Relaxed surfaces of La3AlGe (Pmc21)

Miller indices refer to the conventional cell with roughly a = 4.6 Å, b = 8.2 Å, c = 8.2 Å. A slab's termination, or an adsorbate's site, needn't be the most stable one. Unless it was free, the lattice is the bulk crystal's, which may come from another functional.

A (010) slab (4 Al, 4 Ge and 12 La atoms, net moment 0.2 μB), relaxed in r2SCAN:
20
Lattice="4.5829 0 0 0 7.9702 0 0 0 31.0435" pbc="T T F"
La 2.291 0.831 8.003
Ge 0 7.019 8.749
La 0 4.061 9.011
Al 0 1.057 10.319
La 2.291 6.583 10.927
La 2.291 2.652 11.996
Al 0 4.876 12.468
La 0 0.155 13.635
Ge 0 3.168 14.421
La 2.291 5.454 14.857
La 2.291 1.469 16.187
Ge 0 7.153 16.623
La 0 4.14 17.408
Al 0 0.891 18.576
La 2.291 6.637 19.048
La 2.291 2.598 20.117
Al 0 5.042 20.725
La 0 0.076 22.032
Ge 0 3.034 22.295
La 2.291 4.816 23.041
